Relaxed point defects in CuHf2N3 (R-3m)

Each is one defect in a periodic cell, named by the atoms that it adds and removes. Nearby atoms may have rearranged, and its site needn't be the most stable one. Unless it was free, the lattice is the bulk crystal's, which may come from another functional.

One interstitial Cu atom (Cu10Hf18N27, charge +1), loosely relaxed in r2SCAN:
55
Lattice="-1.6377 -4.7276 8.3183 -3.2754 -3.7821 -8.3183 4.9131 -8.5098 0" pbc="T T T"
N 1.65 -10.403 -6.053
N -0.001 -7.571 -6.033
N -1.644 -4.727 -6.05
Cu 1.937 -10.261 -4.227
Cu -0.003 -7.475 -4.184
Cu -1.576 -4.763 -4.199
Cu -0.028 -11.336 -3.31
N -0.005 -13.226 -2.374
N -1.636 -10.405 -2.374
N 1.621 -10.407 -2.375
N -3.28 -7.565 -2.34
N -0.002 -7.571 -2.332
N -1.644 -4.728 -2.345
Hf 0.004 -15.129 -1.456
Hf -3.27 -9.461 -1.455
Hf 3.275 -9.463 -1.458
Hf -1.632 -6.618 -1.456
Hf -0.001 -3.791 -1.456
Hf -1.672 -12.317 -1.375
Hf 1.678 -12.317 -1.394
Hf 0.002 -9.417 -1.377
Hf 1.637 -6.622 -1.447
N 0 -11.349 -0.024
N -1.633 -8.516 -0.035
N 1.63 -8.515 -0.029
N -3.271 -5.669 -0.042
N -0.006 -5.674 -0.029
N -1.642 -2.846 -0.041
Hf -0.006 -13.233 1.402
Hf -1.643 -10.4 1.42
Hf 1.627 -10.401 1.402
Hf -3.28 -7.568 1.371
Hf -0.007 -7.563 1.399
Hf 3.272 -7.565 1.402
Hf -1.636 -4.733 1.389
Hf 1.627 -4.729 1.399
Hf -0.003 -1.89 1.37
N 1.643 -12.296 2.278
N 0.003 -9.456 2.289
N 3.282 -9.468 2.265
N -1.642 -6.624 2.273
N 1.633 -6.619 2.277
N 0 -3.779 2.274
Cu 1.652 -12.31 4.132
Cu 3.31 -9.784 4.091
Cu -0.095 -9.514 4.137
Cu -1.65 -6.584 4.126
Cu 1.327 -6.423 4.093
Cu -0.031 -3.807 4.127
N 1.635 -12.293 5.986
N 0.001 -9.456 5.989
N -1.642 -6.619 5.979
N 1.636 -10.395 8.288
N 0.005 -7.57 8.282
N -1.642 -4.729 8.28

One interstitial Hf atom (Cu9Hf19N27, charge +4), loosely relaxed in r2SCAN:
55
Lattice="-1.6377 -4.7276 8.3183 -3.2754 -3.7821 -8.3183 4.9131 -8.5098 0" pbc="T T T"
N 0.014 -7.568 -6.065
N -1.626 -4.709 -6.063
N 1.796 -10.325 -5.855
Cu -3.157 -7.487 -4.212
Cu -0.098 -7.506 -4.21
Cu -1.647 -4.854 -4.215
Cu 0.98 -10.729 -4.142
N -0.016 -13.229 -2.359
N -1.631 -10.385 -2.352
N 1.697 -10.345 -2.422
N -3.285 -7.569 -2.37
N 0.008 -7.567 -2.356
N -1.638 -4.714 -2.372
Hf -0.006 -15.137 -1.515
Hf -1.658 -12.281 -1.466
Hf 1.641 -12.281 -1.514
Hf -3.295 -9.46 -1.506
Hf 0.016 -9.438 -1.462
Hf -1.638 -6.616 -1.513
Hf 1.634 -6.644 -1.463
Hf -0.005 -3.762 -1.509
Hf 3.263 -9.448 -1.314
N -3.28 -5.669 -0.053
N 0.004 -16.995 -0.023
N -1.608 -14.202 -0.017
N 0.032 -11.361 -0.014
N 3.257 -11.361 -0.022
N -1.641 -8.48 -0.015
N 1.633 -8.505 0.007
N -0.024 -5.681 -0.016
Hf -3.272 -7.624 1.232
Hf -1.579 -4.7 1.232
Hf -0.046 -13.212 1.252
Hf -1.648 -10.4 1.382
Hf 1.634 -10.414 1.429
Hf -0.009 -7.558 1.399
Hf 3.284 -7.554 1.424
Hf 1.637 -4.717 1.384
Hf 0.023 -1.901 1.413
N 0.01 -9.451 2.277
N 3.28 -9.456 2.279
N 1.641 -6.628 2.278
N -0.007 -3.797 2.258
N 1.654 -12.463 2.463
N -1.766 -6.542 2.467
Hf 1.676 -14.199 3.769
Cu 0.047 -9.448 4.117
Cu 3.249 -9.442 4.117
Cu 1.655 -6.663 4.118
Cu 1.586 -11.548 4.175
Cu -0.932 -7.039 4.174
N -1.751 -6.553 5.834
N 1.62 -12.375 5.889
N -0.011 -9.472 5.965
N -0.015 -7.554 8.232

One interstitial Hf atom (Cu9Hf19N27, charge +3, atomic moments summing to 0.7 μB), loosely relaxed in r2SCAN:
55
Lattice="-1.6377 -4.7276 8.3183 -3.2754 -3.7821 -8.3183 4.9131 -8.5098 0" pbc="T T T"
N 0.007 -7.568 -6.064
N -1.622 -4.708 -6.063
N 1.793 -10.332 -5.862
Cu -3.163 -7.491 -4.209
Cu -0.069 -7.53 -4.207
Cu -1.647 -4.852 -4.214
Cu 0.977 -10.721 -4.144
N -0.014 -13.23 -2.365
N -1.636 -10.399 -2.354
N 1.697 -10.356 -2.419
N -3.285 -7.571 -2.364
N 0.007 -7.572 -2.351
N -1.64 -4.719 -2.369
Hf -0.007 -15.138 -1.511
Hf 1.639 -12.288 -1.505
Hf -3.297 -9.474 -1.519
Hf 0.013 -9.454 -1.457
Hf -1.632 -6.623 -1.506
Hf 1.637 -6.642 -1.456
Hf -0.001 -3.765 -1.51
Hf -1.645 -12.293 -1.445
Hf 3.257 -9.453 -1.299
N -0.001 -16.994 -0.02
N 3.255 -11.354 -0.021
N 0.029 -11.349 -0.033
N -1.642 -8.485 -0.016
N 1.639 -8.507 -0.01
N -3.273 -5.675 -0.044
N -0.02 -5.679 -0.026
Hf -3.266 -7.618 1.229
Hf -1.58 -4.705 1.243
Hf -0.045 -13.207 1.284
Hf -1.646 -10.4 1.373
Hf 1.627 -10.442 1.421
Hf 0 -7.558 1.428
Hf 3.299 -7.529 1.429
Hf 1.635 -4.71 1.367
Hf 0.015 -1.896 1.421
N 0.007 -9.464 2.27
N 3.275 -9.45 2.263
N 1.646 -6.611 2.271
N -0.005 -3.799 2.261
N 1.654 -12.441 2.446
N -1.778 -6.538 2.481
Hf 1.681 -14.194 3.767
Cu 0.057 -9.427 4.115
Cu 3.221 -9.414 4.108
Cu 1.646 -6.68 4.116
Cu 1.586 -11.537 4.171
Cu -0.924 -7.033 4.173
N -1.756 -6.554 5.834
N 1.628 -12.377 5.885
N -0.004 -9.462 5.962
N -0.021 -7.553 8.236
N 1.653 -10.422 8.281

N in place of one Cu atom (Cu8Hf18N28, charge +2), loosely relaxed in r2SCAN:
54
Lattice="-1.6377 -4.7276 8.3183 -3.2754 -3.7821 -8.3183 4.9131 -8.5098 0" pbc="T T T"
N 1.631 -10.383 -6.037
N 0.026 -7.594 -6.027
N -1.628 -4.735 -6.012
Cu 0.054 -13.154 -4.173
Cu 1.613 -10.459 -4.185
Cu -3.208 -7.558 -4.161
Cu 0.138 -7.583 -4.178
Cu -1.631 -4.692 -4.163
N 0 -13.241 -2.324
N -1.638 -10.397 -2.313
N 1.644 -10.393 -2.33
N -3.263 -7.567 -2.314
N 0.031 -7.556 -2.322
N -1.631 -4.734 -2.309
Hf -0.007 -15.158 -1.491
Hf -1.645 -12.282 -1.483
Hf 1.646 -12.292 -1.457
Hf -0.003 -9.452 -1.47
Hf 3.298 -9.432 -1.466
Hf -1.62 -6.639 -1.468
Hf 0.022 -3.776 -1.461
Hf -3.272 -9.456 -1.393
Hf 1.674 -6.63 -1.428
N -1.631 -14.169 0.004
N 1.641 -14.135 0.048
N 0.035 -11.376 0.029
N 1.627 -8.556 0.031
N -1.626 -8.513 -0.003
N -0.028 -5.667 0.037
N 1.639 -2.844 0.002
N 3.235 -11.387 0.053
Hf -0.152 -13.336 1.207
Hf -1.505 -4.816 1.25
Hf 1.645 -10.272 1.251
Hf -1.636 -10.414 1.43
Hf -3.276 -7.568 1.422
Hf 0.006 -1.905 1.434
Hf -0.028 -7.588 1.479
Hf 3.281 -7.593 1.458
Hf 1.624 -4.72 1.464
N 0.035 -9.502 2.315
N 3.25 -9.484 2.302
N -1.648 -6.591 2.321
N 1.639 -6.633 2.297
N -0.029 -3.809 2.316
N 1.58 -12.28 2.837
N 0.952 -12.695 3.704
Cu 1.646 -6.68 4.148
Cu -0.071 -9.308 4.157
Cu -1.561 -6.787 4.162
N -0.002 -9.477 6.006
N -1.631 -6.623 6.008
N 1.627 -12.286 6.051
N -1.627 -4.747 8.314

N in place of one Cu atom (Cu8Hf18N28, charge +4), loosely relaxed in r2SCAN:
54
Lattice="-1.6377 -4.7276 8.3183 -3.2754 -3.7821 -8.3183 4.9131 -8.5098 0" pbc="T T T"
N -1.639 -6.615 -8.309
N 1.645 -10.369 -5.992
N 0.016 -7.569 -5.984
N -1.644 -4.725 -6.01
Cu 0.102 -13.078 -4.157
Cu 1.557 -10.565 -4.15
Cu -3.088 -7.534 -4.162
Cu -1.685 -4.7 -4.152
Cu -1.6 -10.422 -4.145
Cu -0.18 -7.599 -4.14
N -0.011 -13.267 -2.316
N -1.636 -10.398 -2.291
N 1.66 -10.381 -2.308
N -3.299 -7.554 -2.32
N 0.053 -7.54 -2.298
N -1.639 -4.727 -2.298
Hf -1.645 -12.29 -1.451
Hf 1.619 -12.288 -1.47
Hf -1.637 -6.645 -1.494
Hf 0.023 -3.768 -1.496
Hf -3.267 -9.459 -1.403
Hf -0.001 -9.447 -1.444
Hf 0.143 -15.065 -1.32
Hf 3.294 -9.605 -1.316
Hf 1.499 -6.537 -1.248
N -1.616 -14.182 0.002
N 1.608 -14.187 0.001
N 3.259 -11.322 -0.003
N -1.64 -8.509 0.011
N 1.654 -8.519 0.008
N -0.002 -5.671 0.008
N 0.044 -11.373 0.071
Hf -1.531 -4.788 1.294
Hf -0.128 -13.279 1.36
Hf -1.653 -10.39 1.408
Hf 1.609 -10.267 1.358
Hf -3.269 -7.564 1.469
Hf -0.027 -7.569 1.511
Hf 3.287 -7.561 1.478
Hf 1.632 -4.698 1.506
Hf 0.002 -1.895 1.462
N 0.012 -9.464 2.334
N 3.253 -9.467 2.319
N -1.647 -6.555 2.316
N 1.636 -6.614 2.317
N -0.057 -3.803 2.314
N 1.645 -12.288 2.829
N 1.65 -12.299 4.028
Cu -0.059 -9.279 4.179
Cu -1.57 -6.793 4.158
N 1.651 -12.314 5.197
N 0.005 -9.513 6.019
N -1.657 -6.601 6
N 3.22 -13.2 8.254

N in place of one Cu atom (Cu8Hf18N28, charge -2), loosely relaxed in r2SCAN:
54
Lattice="-1.6377 -4.7276 8.3183 -3.2754 -3.7821 -8.3183 4.9131 -8.5098 0" pbc="T T T"
N 1.579 -10.524 -6.019
N 0.002 -7.567 -5.988
N -1.639 -4.75 -6.009
Cu 0.075 -13.157 -4.159
Cu 1.717 -10.504 -4.165
Cu -1.641 -10.382 -4.162
Cu -0.161 -7.556 -4.144
Cu -3.162 -7.53 -4.127
Cu -1.625 -4.673 -4.149
N -0.008 -13.226 -2.3
N -1.66 -10.405 -2.309
N 1.621 -10.41 -2.312
N -0.028 -7.55 -2.299
N -3.282 -7.545 -2.276
N -1.653 -4.725 -2.288
Hf 3.273 -9.417 -1.46
Hf -0.052 -15.134 -1.406
Hf -1.643 -12.298 -1.398
Hf 1.629 -12.29 -1.389
Hf -0.008 -9.458 -1.434
Hf -3.288 -9.444 -1.408
Hf -1.64 -6.609 -1.375
Hf 1.666 -6.632 -1.433
Hf -0.011 -3.779 -1.39
N -1.645 -14.163 0.003
N -0.019 -11.327 -0.006
N 3.282 -11.331 -0.007
N -1.645 -8.528 -0.02
N 1.616 -8.506 -0.048
N -0.015 -5.674 0.023
N 1.629 -2.846 0.008
N 1.644 -14.141 0.058
Hf -1.622 -10.4 1.427
Hf 1.637 -10.389 1.368
Hf 0.003 -7.561 1.384
Hf 3.255 -7.57 1.398
Hf 1.631 -4.726 1.43
Hf -0.022 -1.899 1.421
Hf -3.281 -7.56 1.463
Hf -1.723 -4.729 1.546
Hf 0.082 -13.234 1.555
N -0.014 -9.436 2.296
N 3.292 -9.436 2.298
N -1.588 -6.75 2.312
N 1.638 -6.619 2.302
N 0.001 -3.786 2.34
N 1.639 -12.006 2.442
N 1.639 -13.295 2.966
Cu -0.113 -9.347 4.155
Cu -1.74 -6.798 4.164
N -0.013 -9.443 6.013
N -1.637 -6.624 6.012
N 1.636 -12.269 6.051
N -1.634 -4.747 8.297

N in place of one Cu atom (Cu8Hf18N28, charge +1, atomic moments summing to 0.7 μB), loosely relaxed in r2SCAN:
54
Lattice="-1.6377 -4.7276 8.3183 -3.2754 -3.7821 -8.3183 4.9131 -8.5098 0" pbc="T T T"
N 0.008 -9.436 -8.289
N 1.627 -10.428 -6.028
N -0.013 -7.575 -6.013
N -1.637 -4.737 -6.017
Cu 0.064 -13.138 -4.162
Cu 1.6 -10.518 -4.169
Cu -3.259 -7.572 -4.163
Cu 0.456 -7.567 -4.204
Cu -1.644 -4.685 -4.169
N 0.002 -13.235 -2.312
N -1.63 -10.409 -2.308
N 1.643 -10.401 -2.32
N -3.257 -7.574 -2.317
N 0.05 -7.563 -2.347
N -1.629 -4.738 -2.316
Hf 0.004 -15.153 -1.466
Hf 0.005 -9.452 -1.457
Hf 3.301 -9.427 -1.459
Hf -1.606 -6.643 -1.47
Hf -1.634 -12.292 -1.44
Hf 1.648 -12.296 -1.434
Hf -3.271 -9.459 -1.408
Hf 1.688 -6.631 -1.409
Hf 0.019 -3.791 -1.441
N 1.632 -14.167 0.034
N 0.021 -11.369 0.027
N 1.63 -8.551 0.035
N -1.627 -8.517 -0.012
N -0.06 -5.658 0.049
N 1.631 -2.845 0.011
N 3.23 -11.384 0.054
Hf -0.097 -13.319 1.322
Hf 1.645 -10.305 1.308
Hf -1.576 -4.789 1.313
Hf -1.644 -10.41 1.418
Hf -3.289 -7.573 1.406
Hf 3.27 -7.582 1.447
Hf -0.006 -1.905 1.433
Hf -0.032 -7.581 1.459
Hf 1.622 -4.722 1.454
N 0.007 -9.483 2.314
N 3.261 -9.465 2.31
N -1.658 -6.608 2.322
N 1.627 -6.631 2.309
N -0.035 -3.808 2.315
N 1.566 -12.206 2.629
N 0.821 -12.63 3.501
Cu -0.028 -9.322 4.166
Cu -1.573 -6.768 4.165
Cu 1.612 -6.733 4.158
N 0.004 -9.467 6.019
N -1.628 -6.636 6.014
N 1.639 -12.285 6.077
N -1.62 -4.758 8.313

N in place of one Cu atom (Cu8Hf18N28, charge +3, atomic moments summing to 0.7 μB), loosely relaxed in r2SCAN:
54
Lattice="-1.6377 -4.7276 8.3183 -3.2754 -3.7821 -8.3183 4.9131 -8.5098 0" pbc="T T T"
N 0.012 -9.415 -8.261
N -1.645 -6.609 -8.301
N 1.642 -10.365 -5.988
N 0.022 -7.555 -5.96
N -1.645 -4.721 -5.993
Cu -3.102 -7.526 -4.158
Cu 0.075 -13.101 -4.149
Cu 1.547 -10.55 -4.147
Cu -1.611 -10.419 -4.131
Cu -0.183 -7.584 -4.12
Cu -1.662 -4.71 -4.135
N -0.027 -13.265 -2.305
N -1.646 -10.393 -2.276
N 1.648 -10.362 -2.303
N -3.314 -7.557 -2.31
N 0.042 -7.535 -2.279
N -1.651 -4.718 -2.285
Hf 1.609 -12.273 -1.465
Hf -1.663 -6.641 -1.479
Hf 0.006 -3.741 -1.478
Hf -1.652 -12.281 -1.429
Hf -3.279 -9.449 -1.381
Hf -0.014 -9.444 -1.426
Hf 0.081 -15.084 -1.332
Hf 3.281 -9.523 -1.35
Hf 1.519 -6.546 -1.247
N 1.599 -14.178 -0.003
N 3.254 -11.314 -0.009
N -1.644 -8.501 0.016
N 4.879 -8.483 -0.027
N 0 -5.674 0.038
N 0.029 -11.361 0.065
N 1.618 -8.537 0.058
Hf -0.135 -13.277 1.342
Hf 1.611 -10.257 1.334
Hf -1.535 -4.779 1.254
Hf -1.648 -10.386 1.442
Hf -3.267 -7.555 1.469
Hf -0.022 -7.578 1.51
Hf 3.282 -7.559 1.495
Hf 1.644 -4.695 1.509
Hf -0.002 -1.892 1.46
N 3.25 -9.466 2.326
N -1.645 -6.555 2.318
N 1.638 -6.613 2.335
N -0.055 -3.798 2.314
N 0.012 -9.473 2.36
N 1.693 -12.334 2.668
N 1.751 -12.404 3.866
Cu -0.053 -9.275 4.201
Cu -1.566 -6.796 4.162
N 1.806 -12.46 5.034
N -0.001 -9.502 6.041
N -1.653 -6.585 6.007

N in place of one Cu atom (Cu8Hf18N28, charge -1, atomic moments summing to 0.7 μB), loosely relaxed in r2SCAN:
54
Lattice="-1.6377 -4.7276 8.3183 -3.2754 -3.7821 -8.3183 4.9131 -8.5098 0" pbc="T T T"
N 1.591 -10.501 -6.021
N -0.007 -7.563 -5.978
N -1.641 -4.748 -6.001
Cu 0.079 -13.132 -4.16
Cu 1.591 -10.582 -4.162
Cu -1.616 -10.397 -4.16
Cu -3.137 -7.52 -4.126
Cu -0.173 -7.545 -4.133
Cu -1.636 -4.695 -4.141
N -0.009 -13.231 -2.302
N -1.655 -10.406 -2.306
N 1.621 -10.41 -2.315
N -3.279 -7.547 -2.276
N -0.02 -7.548 -2.289
N -1.651 -4.73 -2.282
Hf 3.281 -9.422 -1.467
Hf -0.043 -15.139 -1.415
Hf -1.64 -12.296 -1.403
Hf 1.627 -12.294 -1.399
Hf -0.011 -9.459 -1.443
Hf -3.286 -9.448 -1.408
Hf -1.642 -6.614 -1.374
Hf 1.672 -6.636 -1.434
Hf -0.008 -3.778 -1.394
N -1.624 -14.155 0.026
N -0.012 -11.334 0.006
N 3.277 -11.333 -0.006
N -1.649 -8.527 -0.009
N 1.623 -8.512 -0.032
N -0.017 -5.662 0.038
N 1.631 -2.843 0.013
N 1.641 -14.139 0.072
Hf 1.631 -10.341 1.33
Hf -1.626 -10.392 1.433
Hf -3.278 -7.572 1.449
Hf -0.003 -7.557 1.396
Hf 3.254 -7.568 1.405
Hf 1.62 -4.721 1.431
Hf -0.018 -1.888 1.416
Hf -0.01 -13.254 1.523
Hf -1.67 -4.727 1.524
N -0.006 -9.435 2.302
N 3.274 -9.445 2.299
N -1.603 -6.733 2.314
N 1.639 -6.615 2.304
N -0.001 -3.777 2.344
N 1.63 -12.025 2.397
N 1.641 -13.228 2.966
Cu -0.102 -9.349 4.161
Cu -1.643 -6.832 4.166
N 1.636 -12.272 6.046
N -0.01 -9.449 6.02
N -1.635 -6.624 6.007
N -1.631 -4.754 8.301

N in place of one Hf atom (Cu9Hf17N28, charge +1), loosely relaxed in r2SCAN:
54
Lattice="-1.6377 -4.7276 8.3183 -3.2754 -3.7821 -8.3183 4.9131 -8.5098 0" pbc="T T T"
N 1.613 -10.381 -5.965
N 0.003 -7.6 -5.985
N -1.632 -4.731 -5.948
Cu -1.592 -10.426 -4.191
Cu 1.587 -10.376 -4.101
Cu 0.022 -7.616 -4.128
Cu -1.625 -4.744 -4.094
N 0.43 -12.985 -2.261
N 1.637 -12.29 -2.277
N 1.633 -10.899 -2.258
N -1.631 -10.403 -2.336
N -3.268 -7.57 -2.316
N -0.025 -7.583 -2.288
N -2.086 -4.472 -2.252
Hf 1.658 -6.627 -1.491
Hf 0.074 -15.135 -1.355
Hf -1.603 -12.238 -1.355
Hf -3.267 -9.462 -1.416
Hf -0.029 -9.51 -1.355
Hf 3.32 -9.515 -1.353
Hf -1.689 -6.637 -1.349
Hf -0.012 -3.727 -1.349
N -1.573 -14.157 -0.071
N 1.649 -8.58 -0.071
N -0.056 -5.641 -0.073
N -1.614 -8.501 -0.032
N -0.164 -11.254 0.084
N -3.283 -5.872 0.077
N -1.465 -2.731 0.074
Hf 0.017 -13.227 1.354
Hf 1.637 -10.419 1.356
Hf -0.011 -7.574 1.428
Hf 3.291 -7.572 1.438
Hf -1.653 -4.719 1.35
Hf 1.641 -4.714 1.43
Hf -1.616 -10.414 1.497
Hf -3.279 -7.545 1.493
Hf -0.017 -1.898 1.491
N 1.647 -12.295 2.258
N 0.032 -9.439 2.331
N -1.605 -6.607 2.319
N 1.645 -6.622 2.259
N 0.007 -3.816 2.32
N 3.247 -9.442 2.352
Cu 1.671 -12.298 4.137
Cu 0.058 -9.444 4.188
Cu 3.218 -9.442 4.215
Cu -1.7 -6.599 4.163
Cu -0.067 -3.729 4.163
N 1.675 -12.315 5.999
N 0.003 -9.423 6.028
N -1.631 -6.623 6.001
N 3.264 -13.231 8.298
N 0.004 -7.59 8.287

N in place of one Hf atom (Cu9Hf17N28, charge -1), loosely relaxed in r2SCAN:
54
Lattice="-1.6377 -4.7276 8.3183 -3.2754 -3.7821 -8.3183 4.9131 -8.5098 0" pbc="T T T"
N 1.611 -10.383 -5.974
N 0.003 -7.604 -5.999
N -1.636 -4.727 -5.936
Cu 0.091 -13.154 -4.1
Cu 1.608 -10.523 -4.1
Cu -0.061 -7.617 -4.142
Cu -1.723 -4.678 -4.072
N -1.639 -10.4 -2.334
N -3.271 -7.574 -2.319
N -0.018 -7.582 -2.296
N 0.386 -13.017 -2.225
N 1.639 -10.848 -2.224
N -2.018 -4.508 -2.206
N 1.64 -12.294 -1.826
Hf 1.651 -6.626 -1.48
Hf 0.074 -15.08 -1.415
Hf -1.562 -12.255 -1.402
Hf -3.271 -9.459 -1.377
Hf 0.004 -9.537 -1.399
Hf 3.269 -9.545 -1.414
Hf -1.693 -6.589 -1.404
Hf -0.059 -3.751 -1.406
N -1.584 -14.164 -0.067
N 1.648 -8.566 -0.067
N -0.032 -5.654 -0.073
N -4.907 -8.513 0.002
N -1.627 -8.511 -0.012
N -0.174 -11.247 0.086
N -3.281 -5.877 0.075
N -1.464 -2.731 0.073
Hf 0.016 -13.232 1.333
Hf 1.64 -10.417 1.336
Hf -1.666 -4.713 1.307
Hf -0.017 -7.57 1.407
Hf 3.299 -7.578 1.412
Hf 1.634 -4.709 1.404
Hf -1.629 -10.407 1.484
Hf -3.281 -7.553 1.469
Hf -0.011 -1.891 1.466
N 1.644 -12.294 2.251
N 0.035 -9.437 2.321
N 3.247 -9.44 2.344
N -1.603 -6.596 2.298
N 1.646 -6.622 2.25
N -0.002 -3.823 2.297
Cu 1.668 -12.308 4.133
Cu -1.642 -6.606 4.145
Cu 1.66 -6.631 4.122
Cu -0.012 -3.782 4.145
Cu 0.018 -9.382 4.178
N 1.672 -12.313 6.001
N 0.005 -9.429 6.025
N -1.629 -6.618 5.999
N 0.006 -7.568 8.307

N in place of one Hf atom (Cu9Hf17N28, charge -3, atomic moments summing to 1.5 μB), loosely relaxed in r2SCAN:
54
Lattice="-1.6377 -4.7276 8.3183 -3.2754 -3.7821 -8.3183 4.9131 -8.5098 0" pbc="T T T"
N 0.006 -9.458 -8.309
N -1.63 -6.623 -8.22
N 1.63 -10.424 -6.079
N -1.637 -4.731 -5.966
N 0.022 -7.651 -5.945
Cu 0.963 -9.819 -4.462
Cu -1.513 -4.967 -4.158
Cu -1.596 -10.422 -4.135
Cu -3.228 -7.614 -4.119
Cu -0.076 -7.49 -4.096
N 1.646 -9.918 -2.772
N -0.167 -13.35 -2.383
N -1.458 -4.842 -2.363
N -1.624 -10.403 -2.281
N -3.266 -7.626 -2.277
N -0.019 -7.588 -2.235
N 1.639 -10.905 -1.941
Hf 0.049 -15.085 -1.453
Hf -1.557 -12.328 -1.412
Hf -1.668 -6.561 -1.409
Hf 1.65 -6.64 -1.444
Hf -0.07 -3.818 -1.393
Hf -3.265 -9.502 -1.344
Hf -0.026 -9.498 -1.302
Hf 3.329 -9.506 -1.337
N 1.636 -8.561 0.004
N -0.007 -5.685 0.042
N -0.008 -0.075 0.027
N -0.158 -11.322 0.146
N -1.611 -8.585 0.056
N -3.26 -5.834 0.087
N -1.473 -2.811 0.139
Hf 0.045 -13.237 1.272
Hf 1.648 -10.455 1.358
Hf -3.277 -7.579 1.435
Hf 3.287 -7.595 1.404
Hf -1.646 -4.733 1.354
Hf 1.645 -4.736 1.42
Hf -1.621 -10.45 1.515
Hf -0.013 -7.595 1.457
Hf 0.004 -1.938 1.481
N 1.641 -12.323 2.298
N 3.249 -9.464 2.307
N 1.65 -6.654 2.323
N -1.616 -6.642 2.345
N 0.048 -9.473 2.36
N 0.011 -3.855 2.358
Cu 3.114 -9.508 4.134
Cu 1.646 -12.193 4.177
Cu 0.018 -9.533 4.21
Cu -1.506 -6.634 4.19
N 1.656 -12.32 6.047
N -1.634 -6.626 6.034
N -0.003 -9.463 6.066

N in place of one Hf atom (Cu9Hf17N28, charge -5), loosely relaxed in r2SCAN:
54
Lattice="-1.6377 -4.7276 8.3183 -3.2754 -3.7821 -8.3183 4.9131 -8.5098 0" pbc="T T T"
N -1.643 -6.621 -8.226
N 1.609 -10.445 -6.097
N -0.013 -7.655 -5.942
N -1.649 -4.725 -5.949
Cu 1.443 -10.208 -4.324
Cu -1.542 -10.485 -4.139
Cu -3.24 -7.627 -4.109
Cu 0.055 -7.525 -4.103
Cu -1.51 -4.81 -4.132
N 1.621 -9.771 -2.596
N -0.183 -13.34 -2.423
N -1.668 -10.417 -2.286
N -3.277 -7.608 -2.269
N -0.056 -7.526 -2.253
N -1.492 -4.82 -2.336
Hf 0.036 -15.053 -1.453
N 1.629 -10.804 -1.547
Hf 1.646 -6.671 -1.482
Hf -1.569 -12.331 -1.417
Hf -0.013 -9.514 -1.389
Hf 3.279 -9.524 -1.422
Hf -1.68 -6.546 -1.397
Hf -0.071 -3.821 -1.381
Hf -3.278 -9.485 -1.318
N -1.632 -14.172 0.004
N 1.614 -8.425 0.022
N -0.016 -5.674 0.044
N 0.007 -0.06 0.038
N -1.656 -8.561 0.068
N -3.272 -5.819 0.101
N -0.25 -11.367 0.172
N -1.406 -2.869 0.165
Hf 1.64 -10.519 1.039
Hf -0.001 -13.24 1.322
Hf -3.268 -7.584 1.417
Hf 0.005 -7.615 1.441
Hf 3.252 -7.626 1.389
Hf -1.649 -4.738 1.363
Hf 1.628 -4.745 1.417
Hf -1.621 -10.453 1.531
Hf -0.014 -1.937 1.489
N 1.629 -12.284 2.24
N 3.193 -9.503 2.241
N 0.077 -9.499 2.303
N -1.617 -6.646 2.346
N 1.643 -6.646 2.323
N 0.017 -3.856 2.378
Cu 1.615 -12.239 4.127
Cu 3.122 -9.414 4.086
Cu 0.009 -9.535 4.176
Cu -1.581 -6.647 4.189
N 1.689 -12.265 6.008
N -0.014 -9.462 6.048
N -1.617 -6.641 6.034

N in place of one Hf atom (Cu9Hf17N28, charge -7), loosely relaxed in r2SCAN:
54
Lattice="-1.6377 -4.7276 8.3183 -3.2754 -3.7821 -8.3183 4.9131 -8.5098 0" pbc="T T T"
N -3.264 -3.838 -8.271
N -1.644 -6.619 -8.243
N 1.601 -10.438 -6.071
N -1.638 -4.718 -5.964
N -0.019 -7.649 -5.937
Cu 1.475 -10.261 -4.271
Cu -1.604 -10.45 -4.147
Cu 0.019 -7.459 -4.111
Cu -1.465 -4.847 -4.149
N 1.625 -9.837 -2.519
N -0.171 -13.321 -2.391
N -1.682 -10.414 -2.297
N -3.294 -7.594 -2.272
N -0.092 -7.527 -2.275
N -1.505 -4.801 -2.349
Hf 0.001 -15.055 -1.455
Hf 1.616 -6.698 -1.453
Hf -1.59 -12.322 -1.41
N 1.568 -10.799 -1.416
Hf -1.697 -6.528 -1.413
Hf -0.08 -3.802 -1.358
Hf -3.298 -9.49 -1.35
Hf -0.046 -9.498 -1.341
Hf 3.274 -9.54 -1.306
N 1.627 -8.37 0
N 0.006 -5.702 0.022
N 3.263 -5.663 0.009
N -1.657 -8.551 0.06
N -3.279 -5.816 0.09
N -1.341 -2.886 0.13
N -0.309 -11.404 0.17
Hf 1.682 -10.508 0.932
Hf 0.027 -13.208 1.337
Hf -1.627 -4.686 1.315
Hf 3.269 -7.671 1.371
Hf -3.258 -7.556 1.43
Hf 0.021 -7.603 1.397
Hf 1.657 -4.761 1.387
Hf -1.591 -10.441 1.539
Hf 0 -1.931 1.477
N 1.639 -12.323 2.244
N 0.07 -9.477 2.303
N 3.222 -9.513 2.282
N 1.655 -6.652 2.316
N -1.614 -6.644 2.327
N 0.036 -3.851 2.36
Cu 1.691 -12.213 4.117
Cu 3.124 -9.561 4.115
Cu 0.01 -9.573 4.17
Cu -1.526 -6.57 4.167
Cu -0.081 -3.865 4.197
N 1.681 -12.262 5.991
N -0.002 -9.476 6.04
N -1.611 -6.623 6.007
